Relaxed point defects in IrPSe (P213)

Each is one defect in a periodic cell, named by the atoms that it adds and removes. Nearby atoms may have rearranged, and its site needn't be the most stable one. Unless it was free, the lattice is the bulk crystal's, which may come from another functional.

One Ir vacancy (Ir15P16Se16, charge +1, atomic moments summing to 1.3 μB), loosely relaxed in r2SCAN:
47
Lattice="5.8296 -5.8296 -5.8296 5.8296 5.8296 -5.8296 5.8296 -5.8296 5.8296" pbc="T T T"
P 12.357 -0.77 -9.254
P 9.402 -2.259 -8.098
Se 10.972 0.65 -8.093
Se 12.308 -2.259 -6.482
P 8.068 0.663 -6.509
Se 6.519 3.659 -6.482
Ir 8.834 -3.014 -5.923
Ir 14.619 -3.008 -5.93
Ir 8.814 2.811 -5.931
Ir 11.733 -5.76 -5.754
Ir 5.905 0.083 -5.753
Se 15.302 -6.486 -5.151
Se 9.413 -0.679 -5.164
P 10.997 -3.61 -5.139
P 12.321 -6.512 -3.6
Se 8.088 -3.596 -3.587
Se 13.883 -3.614 -3.586
P 6.524 -0.675 -3.594
P 12.287 -0.654 -3.566
Se 8.077 2.211 -3.599
Ir 5.748 -2.852 -3.033
Ir 11.578 -2.834 -2.985
Ir 5.75 2.961 -2.997
Ir 8.658 -5.92 -2.838
Ir 14.481 -5.933 -2.848
Ir 8.684 -0.094 -2.833
P 9.402 -8.087 -2.275
P 3.561 -2.264 -2.256
Se 5.177 0.647 -2.265
Se 10.991 -5.153 -2.246
P 9.432 -2.231 -2.236
P 2.431 0.695 -0.76
Se 12.34 -8.096 -0.711
P 8.053 -5.141 -0.688
Se 6.494 -2.246 -0.676
P 8.081 0.623 -0.66
Ir 8.836 -2.988 -0.092
Ir 5.899 -5.755 0.078
Se 9.386 -6.474 0.644
P 11.016 -3.556 0.627
Se 3.573 -0.704 0.649
P 10.859 -9.106 0.709
P 5.15 -3.61 0.659
Se 8.07 -3.603 2.221
Ir 5.744 -2.85 2.809
Ir 8.676 -5.928 2.964
Se 5.177 -5.141 3.633

One Ir vacancy (Ir15P16Se16, charge +3), loosely relaxed in r2SCAN:
47
Lattice="5.8296 -5.8296 -5.8296 5.8296 5.8296 -5.8296 5.8296 -5.8296 5.8296" pbc="T T T"
P 12.38 -0.818 -9.007
P 9.381 -2.253 -8.114
Se 10.935 0.684 -8.091
Se 12.308 -2.269 -6.463
P 8.058 0.658 -6.514
Se 6.522 3.652 -6.487
Ir 8.816 -3.042 -5.93
Ir 14.611 -3.006 -5.93
Ir 8.809 2.812 -5.937
Ir 11.737 -5.755 -5.753
Ir 5.898 0.079 -5.758
Se 15.315 -6.483 -5.152
Se 9.408 -0.689 -5.172
P 10.994 -3.616 -5.122
P 12.319 -6.518 -3.606
Se 8.076 -3.586 -3.583
Se 13.874 -3.616 -3.593
P 6.534 -0.679 -3.611
P 12.268 -0.657 -3.572
Se 8.076 2.203 -3.612
Ir 5.736 -2.839 -3.039
Ir 11.571 -2.835 -2.987
Ir 5.749 2.967 -3.008
Ir 14.476 -5.93 -2.857
Ir 8.628 -5.921 -2.844
Ir 8.682 -0.099 -2.842
P 9.402 -8.105 -2.279
P 3.549 -2.27 -2.263
Se 5.197 0.655 -2.281
Se 10.983 -5.159 -2.249
P 9.433 -2.225 -2.236
P 2.66 0.721 -0.821
Se 12.333 -8.097 -0.723
P 8.048 -5.12 -0.672
Se 6.495 -2.241 -0.68
P 8.095 0.62 -0.663
Ir 8.839 -2.983 -0.099
Ir 5.893 -5.756 0.074
Se 9.381 -6.471 0.638
P 11.011 -3.568 0.607
P 10.842 -9.056 0.713
P 5.147 -3.608 0.654
Se 3.573 -0.733 0.664
Se 8.055 -3.595 2.207
Ir 5.736 -2.853 2.802
Ir 8.659 -5.919 2.959
Se 5.181 -5.14 3.634

One Ir vacancy (Ir15P16Se16, charge -3), relaxed in r2SCAN:
47
Lattice="5.8296 -5.8296 -5.8296 5.8296 5.8296 -5.8296 5.8296 -5.8296 5.8296" pbc="T T T"
P 12.333 -0.72 -9.452
Ir 11.581 -2.847 -8.804
P 9.42 -2.25 -8.077
Se 11.018 0.639 -8.107
P 13.934 -5.182 -6.471
Se 12.312 -2.234 -6.497
P 8.076 0.676 -6.51
Se 6.509 3.674 -6.49
Ir 8.848 -3.009 -5.93
Ir 14.641 -2.985 -5.915
Ir 8.813 2.823 -5.929
Ir 5.914 0.087 -5.76
Ir 11.744 -5.751 -5.747
P 10.991 -3.593 -5.166
Se 9.408 -0.666 -5.164
P 5.194 2.27 -5.187
P 12.329 -6.508 -3.591
Se 8.07 -3.605 -3.597
Se 13.903 -3.594 -3.589
P 6.495 -0.68 -3.592
P 12.299 -0.642 -3.564
Se 8.074 2.232 -3.585
Ir 5.737 -2.811 -3.006
Ir 11.585 -2.832 -2.995
Ir 2.861 -0.088 -2.859
Ir 8.662 -5.933 -2.817
Ir 14.489 -5.928 -2.842
Ir 8.673 -0.086 -2.842
Se 10.998 -5.145 -2.254
P 3.581 -2.24 -2.256
Se 5.165 0.657 -2.253
P 9.411 -8.074 -2.245
P 9.415 -2.239 -2.247
Se 12.304 -8.093 -0.654
P 8.074 -5.162 -0.678
Se 6.501 -2.24 -0.663
P 2.215 0.678 -0.726
Ir 8.815 -2.995 -0.092
Ir 5.903 -5.74 0.086
Se 9.414 -6.509 0.641
Se 3.561 -0.658 0.629
P 10.957 -9.463 0.673
P 5.159 -3.592 0.667
Se 9.459 -0.687 0.669
Se 8.08 -3.598 2.237
Ir 5.747 -2.84 2.822
Se 5.168 -5.149 3.641

One Ir vacancy (Ir15P16Se16, charge +2, atomic moments summing to 0.7 μB), loosely relaxed in r2SCAN:
47
Lattice="5.8296 -5.8296 -5.8296 5.8296 5.8296 -5.8296 5.8296 -5.8296 5.8296" pbc="T T T"
P 12.383 -0.815 -9.026
P 9.388 -2.261 -8.103
Se 10.941 0.678 -8.085
Se 12.316 -2.268 -6.461
P 8.067 0.659 -6.515
Se 6.514 3.648 -6.492
Ir 8.831 -3.019 -5.927
Ir 14.623 -3.003 -5.934
Ir 8.808 2.812 -5.941
Ir 11.737 -5.76 -5.757
Ir 5.902 0.084 -5.759
Se 15.314 -6.478 -5.16
Se 9.415 -0.682 -5.17
P 10.984 -3.623 -5.138
P 12.323 -6.519 -3.609
Se 8.091 -3.587 -3.591
Se 13.882 -3.614 -3.594
P 6.53 -0.672 -3.602
P 12.287 -0.653 -3.562
Se 8.08 2.204 -3.615
Ir 5.75 -2.848 -3.038
Ir 11.574 -2.839 -2.996
Ir 5.756 2.969 -3.006
Ir 8.63 -5.928 -2.851
Ir 14.484 -5.933 -2.862
Ir 8.687 -0.092 -2.843
P 9.41 -8.104 -2.282
Se 10.985 -5.162 -2.254
P 3.558 -2.259 -2.263
Se 5.176 0.652 -2.272
P 9.435 -2.226 -2.24
P 2.425 0.697 -0.762
Se 12.344 -8.093 -0.718
P 8.058 -5.123 -0.676
Se 6.499 -2.241 -0.682
P 8.087 0.627 -0.669
Ir 8.843 -2.981 -0.097
Ir 5.899 -5.751 0.084
Se 9.386 -6.472 0.642
P 11.013 -3.567 0.608
Se 3.574 -0.707 0.639
P 10.861 -9.081 0.707
P 5.148 -3.603 0.654
Se 8.069 -3.604 2.214
Ir 5.746 -2.854 2.804
Ir 8.676 -5.921 2.965
Se 5.177 -5.145 3.634

One Ir vacancy (Ir15P16Se16, charge +4, atomic moments summing to 0.8 μB), loosely relaxed in r2SCAN:
47
Lattice="5.8296 -5.8296 -5.8296 5.8296 5.8296 -5.8296 5.8296 -5.8296 5.8296" pbc="T T T"
P 12.385 -0.819 -8.987
P 9.385 -2.257 -8.11
Se 10.932 0.685 -8.09
Se 12.309 -2.265 -6.466
P 8.062 0.661 -6.512
Se 6.519 3.64 -6.51
Ir 8.816 -3.041 -5.928
Ir 14.61 -3.004 -5.924
Ir 8.809 2.823 -5.933
Ir 11.73 -5.753 -5.753
Ir 5.901 0.083 -5.759
Se 15.299 -6.475 -5.151
Se 9.405 -0.691 -5.173
P 10.991 -3.616 -5.128
P 12.315 -6.511 -3.612
Se 8.076 -3.594 -3.584
Se 13.877 -3.62 -3.587
P 6.526 -0.675 -3.621
P 12.285 -0.692 -3.591
Se 8.076 2.205 -3.611
Ir 5.746 -2.839 -3.03
Ir 11.575 -2.844 -2.989
Ir 5.749 2.969 -3.014
Ir 14.477 -5.939 -2.853
Ir 8.629 -5.922 -2.835
Ir 8.682 -0.109 -2.827
P 9.399 -8.103 -2.269
Se 10.983 -5.168 -2.25
P 3.558 -2.271 -2.256
Se 5.2 0.658 -2.281
Se 10.973 0.68 -2.296
P 9.429 -2.249 -2.238
P 2.669 0.725 -0.821
Se 12.337 -8.094 -0.712
P 8.052 -5.113 -0.67
Se 6.498 -2.232 -0.677
P 8.086 0.63 -0.654
Ir 8.839 -2.976 -0.095
Ir 5.897 -5.745 0.076
Se 9.383 -6.467 0.637
P 11.008 -3.564 0.605
P 10.836 -9.033 0.73
P 5.151 -3.596 0.652
Se 3.566 -0.728 0.67
Se 8.06 -3.598 2.21
Ir 5.745 -2.858 2.826
Ir 8.663 -5.927 2.959

One Ir vacancy (Ir15P16Se16, charge -2, atomic moments summing to 0.7 μB), loosely relaxed in r2SCAN:
47
Lattice="5.8296 -5.8296 -5.8296 5.8296 5.8296 -5.8296 5.8296 -5.8296 5.8296" pbc="T T T"
P 12.34 -0.723 -9.441
P 9.419 -2.25 -8.083
Se 11.017 0.631 -8.103
Se 12.318 -2.24 -6.494
P 8.073 0.677 -6.51
Se 6.509 3.684 -6.484
Ir 8.851 -3.005 -5.928
Ir 14.639 -3.006 -5.922
Ir 8.811 2.824 -5.926
Ir 5.911 0.083 -5.754
Ir 11.734 -5.756 -5.749
P 10.997 -3.598 -5.158
Se 9.41 -0.666 -5.165
P 5.193 2.278 -5.188
P 12.328 -6.504 -3.592
Se 8.082 -3.608 -3.59
Se 13.899 -3.598 -3.585
P 6.499 -0.682 -3.588
P 12.292 -0.641 -3.564
Se 8.071 2.227 -3.586
Ir 5.752 -2.836 -3.008
Ir 11.583 -2.825 -2.993
Ir 5.752 2.978 -2.98
Ir 8.666 -5.93 -2.814
Ir 14.49 -5.927 -2.842
Ir 8.671 -0.089 -2.843
P 9.406 -8.077 -2.253
P 3.581 -2.249 -2.253
Se 5.16 0.653 -2.255
Se 11 -5.142 -2.249
P 9.418 -2.237 -2.242
Se 12.325 -8.091 -0.676
P 8.072 -5.16 -0.677
Se 6.496 -2.246 -0.669
P 8.087 0.632 -0.652
P 2.251 0.679 -0.717
Ir 8.819 -2.993 -0.089
Ir 5.904 -5.745 0.084
Se 9.406 -6.507 0.648
Se 3.563 -0.669 0.638
P 10.948 -9.366 0.676
P 5.152 -3.6 0.662
Se 9.455 -0.675 0.665
Se 8.077 -3.6 2.237
Ir 5.744 -2.839 2.813
Ir 8.682 -5.923 2.975
Se 5.155 -5.145 3.629

One P vacancy (Ir16P15Se16, charge -1, atomic moments summing to 1.5 μB), loosely relaxed in r2SCAN:
47
Lattice="5.8296 -5.8296 -5.8296 5.8296 5.8296 -5.8296 5.8296 -5.8296 5.8296" pbc="T T T"
P 9.409 -2.246 -8.08
P 8.065 -5.147 -6.494
Se 6.501 -2.256 -6.498
Se 12.329 -2.248 -6.514
P 8.076 0.663 -6.502
Ir 8.828 -3 -5.916
Ir 14.657 -3.013 -5.925
Ir 8.809 2.837 -5.925
Ir 5.9 -5.753 -5.755
Ir 11.726 -5.758 -5.754
Ir 5.903 0.069 -5.757
P 5.176 -3.602 -5.155
P 10.997 -3.605 -5.174
P 5.158 2.216 -5.156
Se 9.399 -0.69 -5.137
P 6.514 -6.483 -3.593
P 12.318 -6.505 -3.59
Se 13.917 -3.603 -3.6
P 6.49 -0.669 -3.596
P 12.32 -0.697 -3.601
Se 8.068 2.264 -3.608
Se 8.233 -3.431 -3.414
Ir 11.646 -2.867 -3.057
Ir 5.754 -2.82 -3.006
Ir 5.753 3.01 -3.009
Ir 8.595 -0.022 -2.852
Ir 8.673 -5.897 -2.82
Ir 14.497 -5.921 -2.845
P 9.409 -8.06 -2.254
Se 5.167 -5.147 -2.26
Se 10.985 -5.135 -2.251
P 3.579 -2.251 -2.252
Se 10.947 0.634 -2.256
Se 5.149 0.676 -2.255
P 8.059 -5.188 -0.659
Se 6.518 -2.25 -0.679
Se 12.287 -2.246 -0.696
P 8.057 0.665 -0.697
Ir 8.809 -3.083 -0.021
Ir 5.893 -5.76 0.074
Se 9.406 -0.709 0.624
Se 9.413 -6.532 0.664
P 5.153 -3.593 0.651
Se 3.568 -0.671 0.669
Se 8.071 -3.599 2.241
Ir 5.747 -2.837 2.818
Ir 8.658 -5.916 2.989

One P vacancy (Ir16P15Se16, charge -3, atomic moments summing to 1.7 μB), loosely relaxed in r2SCAN:
47
Lattice="5.8296 -5.8296 -5.8296 5.8296 5.8296 -5.8296 5.8296 -5.8296 5.8296" pbc="T T T"
Ir 8.679 -0.105 -8.668
P 9.396 -2.26 -8.073
P 8.06 -5.147 -6.494
Se 6.496 -2.253 -6.49
Se 12.327 -2.245 -6.516
P 8.087 0.661 -6.502
Ir 8.821 -3.008 -5.912
Ir 14.663 -3.023 -5.93
Ir 5.896 -5.753 -5.757
Ir 11.732 -5.746 -5.752
Ir 5.905 0.076 -5.751
P 5.17 -3.602 -5.153
P 10.989 -3.587 -5.155
Se 9.409 -0.7 -5.119
P 6.509 -6.487 -3.598
P 12.31 -6.502 -3.577
Se 13.937 -3.634 -3.604
P 6.506 -0.682 -3.59
P 12.313 -0.698 -3.596
Se 8.059 2.264 -3.617
Se 8.192 -3.473 -3.463
Ir 11.649 -2.836 -3.056
Ir 5.758 -2.83 -3.008
Ir 5.752 3.012 -3.019
Ir 8.612 -0.025 -2.852
Ir 8.663 -5.913 -2.829
P 9.401 -8.06 -2.258
Se 5.166 -5.154 -2.259
P 3.587 -2.257 -2.265
Se 10.941 0.638 -2.254
Se 5.15 0.674 -2.26
Se 10.972 -5.101 -2.248
P 8.078 -5.149 -0.674
Se 6.547 -2.241 -0.684
Se 12.299 -2.242 -0.71
P 8.068 0.653 -0.703
Ir 2.99 -2.991 -0.101
Ir 8.816 -3.057 -0.022
Ir 5.908 -5.746 0.076
P 10.969 -3.596 0.648
Se 9.404 -0.722 0.633
Se 9.405 -6.529 0.663
P 5.162 -3.58 0.661
Se 3.571 -0.668 0.661
Se 8.046 -3.612 2.274
Ir 5.736 -2.844 2.843
Ir 8.648 -5.923 3.006

One P vacancy (Ir16P15Se16, charge -5), loosely relaxed in r2SCAN:
47
Lattice="5.8296 -5.8296 -5.8296 5.8296 5.8296 -5.8296 5.8296 -5.8296 5.8296" pbc="T T T"
Ir 8.696 -0.116 -8.659
P 9.387 -2.271 -8.069
P 8.057 -5.144 -6.493
Se 6.491 -2.251 -6.491
Se 12.327 -2.247 -6.524
P 8.094 0.663 -6.5
Ir 8.824 -3.007 -5.907
Ir 14.672 -3.03 -5.942
Ir 5.897 -5.756 -5.757
Ir 11.734 -5.735 -5.752
Ir 5.905 0.077 -5.754
P 5.164 -3.611 -5.155
P 10.994 -3.581 -5.141
Se 9.408 -0.703 -5.094
P 6.508 -6.484 -3.601
P 12.313 -6.496 -3.572
Se 13.974 -3.67 -3.626
P 6.519 -0.691 -3.591
P 12.307 -0.719 -3.589
Se 8.051 2.288 -3.633
Se 8.194 -3.456 -3.45
Ir 11.723 -2.854 -3.073
Ir 11.546 -8.668 -2.976
Ir 5.751 -2.829 -3.022
Ir 5.745 3.019 -3.03
Ir 8.587 0.013 -2.867
Ir 8.65 -5.901 -2.826
P 9.386 -8.045 -2.268
Se 10.97 -5.072 -2.252
P 3.596 -2.267 -2.275
Se 10.913 0.64 -2.253
Se 5.148 0.675 -2.265
Se 5.169 -5.16 -2.249
P 8.086 -5.132 -0.667
Se 6.569 -2.243 -0.682
Se 12.3 -2.242 -0.736
P 8.066 0.646 -0.725
Ir 2.993 -2.978 -0.109
Ir 8.806 -3.067 0.032
Ir 5.917 -5.75 0.086
P 10.95 -3.598 0.634
Se 9.407 -0.746 0.627
Se 9.404 -6.536 0.666
P 5.162 -3.575 0.664
Se 3.572 -0.664 0.66
Se 8.014 -3.627 2.298
Ir 8.637 -5.932 3.02

One P vacancy (Ir16P15Se16, charge -2, atomic moments summing to 0.8 μB), loosely relaxed in r2SCAN:
47
Lattice="5.8296 -5.8296 -5.8296 5.8296 5.8296 -5.8296 5.8296 -5.8296 5.8296" pbc="T T T"
Ir 8.677 -0.102 -8.67
P 9.404 -2.256 -8.075
P 8.06 -5.146 -6.493
Se 6.498 -2.251 -6.493
Se 12.328 -2.244 -6.511
P 8.081 0.66 -6.505
Ir 8.818 -3.006 -5.912
Ir 14.663 -3.013 -5.926
Ir 8.818 2.834 -5.93
Ir 5.896 -5.753 -5.757
Ir 11.731 -5.749 -5.75
Ir 5.903 0.079 -5.753
P 5.174 -3.599 -5.152
P 10.989 -3.595 -5.162
Se 9.405 -0.693 -5.131
P 6.509 -6.491 -3.598
P 12.316 -6.504 -3.583
Se 13.93 -3.621 -3.601
P 6.492 -0.675 -3.594
P 12.315 -0.7 -3.598
Se 8.065 2.258 -3.613
Se 8.198 -3.465 -3.464
Ir 11.646 -2.854 -3.052
Ir 5.763 -2.83 -3.006
Ir 5.755 3.004 -3.012
Ir 8.664 -5.909 -2.832
Ir 8.602 -0.029 -2.844
P 9.405 -8.06 -2.256
Se 5.168 -5.153 -2.261
Se 10.977 -5.119 -2.251
P 3.587 -2.257 -2.262
Se 10.947 0.639 -2.255
Se 5.145 0.674 -2.255
P 8.074 -5.162 -0.673
Se 6.535 -2.241 -0.682
Se 12.298 -2.246 -0.704
P 8.062 0.666 -0.694
Ir 8.812 -3.058 -0.019
Ir 5.904 -5.747 0.077
Se 9.405 -0.711 0.631
Se 9.407 -6.525 0.665
P 5.161 -3.582 0.659
P 10.977 -3.598 0.658
Se 3.573 -0.672 0.661
Se 8.056 -3.609 2.257
Ir 5.742 -2.838 2.833
Ir 8.649 -5.924 3.003

One P vacancy (Ir16P15Se16, charge -4, atomic moments summing to 0.8 μB), relaxed in r2SCAN:
47
Lattice="5.8296 -5.8296 -5.8296 5.8296 5.8296 -5.8296 5.8296 -5.8296 5.8296" pbc="T T T"
Ir 8.69 -0.108 -8.662
P 9.396 -2.263 -8.073
P 8.058 -5.144 -6.494
Se 6.492 -2.251 -6.492
Se 12.327 -2.251 -6.516
P 8.091 0.662 -6.501
Ir 8.821 -3.003 -5.914
Ir 14.67 -3.027 -5.937
Ir 5.896 -5.759 -5.755
Ir 11.734 -5.739 -5.75
Ir 5.906 0.076 -5.75
P 5.168 -3.609 -5.155
P 10.989 -3.584 -5.141
Se 9.405 -0.701 -5.099
P 6.511 -6.485 -3.596
P 12.311 -6.497 -3.573
Se 13.958 -3.651 -3.618
P 6.517 -0.687 -3.587
P 12.303 -0.724 -3.588
Se 8.061 2.282 -3.628
Se 8.195 -3.449 -3.455
Ir 11.686 -2.863 -3.053
Ir 11.557 -8.669 -2.988
Ir 5.752 -2.827 -3.021
Ir 5.751 3.018 -3.021
Ir 8.589 0.002 -2.855
Ir 8.66 -5.902 -2.832
P 9.395 -8.051 -2.264
P 3.588 -2.262 -2.274
Se 10.919 0.636 -2.253
Se 5.147 0.674 -2.262
Se 5.168 -5.159 -2.25
Se 10.97 -5.09 -2.244
P 8.078 -5.153 -0.673
Se 6.546 -2.243 -0.683
Se 12.295 -2.246 -0.721
P 8.065 0.649 -0.716
Ir 2.988 -2.98 -0.106
Ir 8.823 -3.06 -0.024
Ir 5.912 -5.754 0.087
P 10.971 -3.599 0.65
Se 9.406 -0.724 0.637
Se 9.408 -6.532 0.665
P 5.159 -3.582 0.662
Se 3.573 -0.665 0.658
Se 8.038 -3.615 2.276
Ir 8.639 -5.925 3.007

One Se vacancy (Ir16P16Se15, charge -2, atomic moments summing to 1.5 μB), loosely relaxed in r2SCAN:
47
Lattice="5.8296 -5.8296 -5.8296 5.8296 5.8296 -5.8296 5.8296 -5.8296 5.8296" pbc="T T T"
P 9.422 -2.233 -8.082
P 8.087 -5.133 -6.471
Se 6.51 -2.242 -6.48
Se 12.325 -2.249 -6.497
P 8.084 0.669 -6.5
Ir 8.837 -2.987 -5.951
Ir 14.663 -3.018 -5.918
Ir 8.828 2.83 -5.915
Ir 5.911 0.085 -5.753
Ir 5.917 -5.739 -5.744
Ir 11.741 -5.745 -5.743
Se 9.409 -0.694 -5.158
Se 9.411 -6.492 -5.14
P 5.188 -3.589 -5.144
P 10.948 -3.597 -5.15
P 6.532 -6.461 -3.578
P 12.323 -6.507 -3.58
Se 13.917 -3.579 -3.573
P 6.515 -0.701 -3.599
P 12.33 -0.685 -3.58
Se 8.074 2.235 -3.596
Ir 5.752 -2.826 -2.981
Ir 11.573 -2.838 -3.018
Ir 5.761 3.02 -3.021
Ir 8.677 -5.952 -2.797
Ir 14.496 -5.909 -2.841
Ir 2.852 -0.091 -2.818
Ir 8.658 -0.09 -2.84
P 9.249 -2.378 -2.39
Se 10.972 -5.146 -2.251
Se 5.179 0.682 -2.255
P 9.431 -8.082 -2.241
Se 5.166 -5.145 -2.244
P 3.602 -2.242 -2.241
Se 10.983 0.655 -2.241
P 8.061 -5.145 -0.708
Se 6.501 -2.242 -0.665
Se 12.324 -2.232 -0.686
P 8.085 0.659 -0.681
Ir 8.817 -3.027 -0.09
Ir 5.906 -5.746 0.088
Se 9.411 -6.504 0.659
P 5.165 -3.592 0.679
P 10.986 -3.585 0.65
Se 9.423 -0.696 0.655
Se 8.095 -3.585 2.254
Ir 5.758 -2.846 2.84

One Se vacancy (Ir16P16Se15, charge +1, atomic moments summing to 0.6 μB), loosely relaxed in r2SCAN:
47
Lattice="5.8296 -5.8296 -5.8296 5.8296 5.8296 -5.8296 5.8296 -5.8296 5.8296" pbc="T T T"
Ir 8.667 -0.095 -8.657
P 9.408 -2.246 -8.08
P 8.092 -5.153 -6.478
Se 6.508 -2.233 -6.501
Se 12.325 -2.244 -6.49
P 8.076 0.668 -6.5
Se 6.502 3.597 -6.502
Ir 8.844 -2.984 -5.956
Ir 8.827 2.823 -5.926
Ir 5.91 0.086 -5.751
Ir 5.927 -5.736 -5.733
Ir 11.744 -5.747 -5.743
P 5.186 -3.579 -5.151
P 10.979 -3.601 -5.164
Se 9.421 -0.682 -5.174
P 6.51 -6.49 -3.575
P 12.33 -6.501 -3.589
Se 13.911 -3.597 -3.592
P 6.497 -0.686 -3.598
P 12.326 -0.678 -3.583
Se 8.054 2.233 -3.611
Ir 5.713 -2.811 -2.982
Ir 11.537 -2.837 -3
Ir 5.739 2.99 -2.991
Ir 8.688 -5.968 -2.813
Ir 2.855 -0.098 -2.833
Ir 8.667 -0.117 -2.838
P 9.42 -8.092 -2.251
P 9.38 -2.272 -2.281
Se 10.984 -5.168 -2.244
Se 5.167 -5.149 -2.237
P 3.583 -2.249 -2.247
Se 5.171 0.669 -2.246
P 8.066 -5.166 -0.688
Se 6.488 -2.237 -0.674
P 8.08 0.666 -0.674
Ir 8.824 -8.821 -0.097
Ir 8.819 -3 -0.138
Ir 5.911 -5.749 0.086
Se 9.418 -6.498 0.657
P 5.164 -3.595 0.67
P 10.988 -3.589 0.656
Se 3.598 -0.681 0.678
Se 9.426 -0.681 0.662
Se 8.067 -3.594 2.249
Ir 5.742 -2.829 2.83
Se 5.166 -5.163 3.593

One Se vacancy (Ir16P16Se15, charge -3, atomic moments summing to 0.7 μB), loosely relaxed in r2SCAN:
47
Lattice="5.8296 -5.8296 -5.8296 5.8296 5.8296 -5.8296 5.8296 -5.8296 5.8296" pbc="T T T"
P 9.422 -2.231 -8.082
P 8.087 -5.128 -6.474
Se 6.52 -2.248 -6.472
Se 12.33 -2.25 -6.499
P 8.086 0.668 -6.498
Ir 8.852 -2.999 -5.947
Ir 14.667 -3.014 -5.916
Ir 8.824 2.829 -5.91
Ir 11.738 -5.754 -5.751
Ir 5.91 0.08 -5.751
Ir 5.918 -5.739 -5.745
Se 9.403 -6.492 -5.142
P 5.194 -3.593 -5.133
P 10.949 -3.604 -5.142
Se 9.408 -0.701 -5.15
P 6.525 -6.458 -3.578
P 12.326 -6.505 -3.585
Se 13.919 -3.589 -3.573
P 6.526 -0.724 -3.598
P 12.326 -0.681 -3.583
Se 8.071 2.243 -3.589
Ir 5.734 -2.836 -2.975
Ir 11.585 -2.824 -3.013
Ir 5.76 3.024 -3.026
Ir 8.664 -5.964 -2.795
Ir 14.498 -5.915 -2.843
Ir 2.833 -0.088 -2.815
Ir 8.664 -0.074 -2.829
P 9.244 -2.38 -2.418
Se 5.168 -5.142 -2.25
Se 10.967 -5.146 -2.254
Se 5.18 0.673 -2.263
P 9.437 -8.074 -2.236
P 3.593 -2.232 -2.238
Se 10.984 0.662 -2.241
P 8.051 -5.131 -0.719
Se 6.51 -2.252 -0.675
Se 12.326 -2.232 -0.687
P 8.083 0.665 -0.678
Ir 8.834 -3.017 -0.086
Ir 5.899 -5.749 0.083
Se 9.404 -6.498 0.664
P 5.166 -3.591 0.68
P 10.989 -3.583 0.65
Se 9.424 -0.697 0.653
Se 8.101 -3.584 2.249
Ir 5.757 -2.845 2.842

One Se vacancy (Ir16P16Se15, charge -5, atomic moments summing to 0.7 μB), loosely relaxed in r2SCAN:
47
Lattice="5.8296 -5.8296 -5.8296 5.8296 5.8296 -5.8296 5.8296 -5.8296 5.8296" pbc="T T T"
Ir 11.605 -2.793 -8.863
P 9.437 -2.205 -8.11
P 8.091 -5.105 -6.464
Se 6.536 -2.254 -6.463
Se 12.328 -2.258 -6.492
P 8.092 0.664 -6.502
Ir 8.88 -3.001 -6.019
Ir 14.673 -3.029 -5.916
Ir 8.804 2.833 -5.896
Ir 11.746 -5.754 -5.746
Ir 5.92 -5.732 -5.749
Ir 5.92 0.082 -5.747
Se 9.406 -0.729 -5.154
Se 9.398 -6.484 -5.139
P 5.199 -3.591 -5.121
P 10.891 -3.625 -5.118
P 12.322 -6.512 -3.583
P 6.545 -6.444 -3.577
Se 13.91 -3.566 -3.561
P 6.533 -0.749 -3.599
P 12.323 -0.684 -3.586
Se 8.078 2.223 -3.573
Ir 5.692 -2.816 -2.99
Ir 11.595 -2.825 -3.007
Ir 14.498 -5.901 -2.864
Ir 8.676 -5.983 -2.783
Ir 2.811 -0.077 -2.812
Ir 8.664 -0.087 -2.819
P 9.253 -2.393 -2.403
Se 5.172 -5.128 -2.259
Se 5.179 0.677 -2.268
P 9.442 -8.089 -2.225
Se 10.962 -5.145 -2.249
P 3.576 -2.212 -2.212
Se 10.981 0.657 -2.243
P 8.056 -5.128 -0.738
Se 6.511 -2.254 -0.692
Se 12.319 -2.232 -0.683
P 8.083 0.66 -0.679
Ir 8.833 -3.023 -0.078
Ir 5.901 -5.737 0.086
Se 9.401 -6.506 0.673
P 5.156 -3.582 0.672
P 10.992 -3.583 0.653
Se 9.425 -0.694 0.653
Se 8.105 -3.577 2.241
Ir 5.759 -2.854 2.84

One interstitial Ir atom (Ir17P16Se16, charge +1), loosely relaxed in r2SCAN:
49
Lattice="5.8296 -5.8296 -5.8296 5.8296 5.8296 -5.8296 5.8296 -5.8296 5.8296" pbc="T T T"
P 12.311 -0.663 -9.418
P 9.405 -2.25 -8.1
Se 10.967 0.676 -8.075
P 7.913 0.854 -6.659
P 13.892 -5.138 -6.493
Se 12.367 -2.238 -6.531
Ir 8.873 -3.152 -5.96
Ir 8.805 2.842 -5.935
Ir 5.89 -5.757 -5.746
Ir 11.738 -5.745 -5.742
Ir 7.796 -0.89 -5.343
Se 15.217 -6.482 -5.168
P 11.044 -3.63 -5.163
Se 9.957 -0.98 -4.816
P 12.319 -6.507 -3.591
Se 8.072 -3.62 -3.582
Se 13.902 -3.581 -3.615
P 6.41 -0.662 -3.554
Se 8.058 2.24 -3.593
Ir 5.717 -2.83 -3.005
Ir 11.608 -2.844 -2.997
Ir 5.737 3.019 -3.021
Ir 14.459 -5.891 -2.853
Ir 8.657 -5.911 -2.846
Ir 2.837 -0.089 -2.823
Ir 8.62 -0.053 -2.781
P 9.406 -8.068 -2.266
Se 10.926 -5.111 -2.287
P 3.569 -2.239 -2.256
P 9.397 -2.236 -2.215
Se 5.114 0.719 -2.208
Se 12.367 -8.313 -0.762
P 8.071 -5.116 -0.713
Se 6.47 -2.233 -0.69
Se 12.308 -2.209 -0.679
P 2.246 0.569 -0.669
Ir 8.832 -8.817 -0.1
Ir 8.782 -2.964 -0.092
Ir 5.968 -5.709 0.042
Ir 11.493 -5.516 0.049
P 5.145 -3.594 0.627
P 10.949 -9.45 0.688
Se 9.36 -6.46 0.665
P 10.902 -3.459 0.674
Se 3.602 -0.714 0.691
Se 8.062 -3.597 2.221
P 6.573 -6.503 2.256
Ir 5.737 -2.842 2.789
Se 5.162 -5.16 3.571
